Relaxed crystal structures

Li3AuS2 (P42/mcm), relaxed in r2SCAN+rVV10:
{"group": "P4_2/mcm", "cell": {"a": 5.772, "c": 6.205}, "sites": [["Li", "4e", 0, 0.5, 0.25], ["Li", "2d", 0.5, 0.5, 0.25], ["Au", "2a", 0, 0, 0], ["S", "4i", 0.2823, 0.2823, 0]]}

LiAu3S2 (Cccm), relaxed in r2SCAN+rVV10:
{"group": "Cccm", "cell": {"a": 15.841, "b": 4.855, "c": 6.767}, "sites": [["Li", "4b", 0, 0.5, 0.25], ["Au", "8g", 0.0964, 0, 0.25], ["Au", "4e", 0.25, 0.25, 0], ["S", "8l", 0.1065, 0.3281, 0]]}

NaAu3S2 (Cccm), relaxed in r2SCAN+rVV10:
{"group": "Cccm", "cell": {"a": 16.891, "b": 4.898, "c": 7.16}, "sites": [["Na", "4b", 0, 0.5, 0.25], ["Au", "8g", 0.1092, 0, 0.25], ["Au", "4e", 0.25, 0.25, 0], ["S", "8l", 0.1143, 0.2987, 0]]}
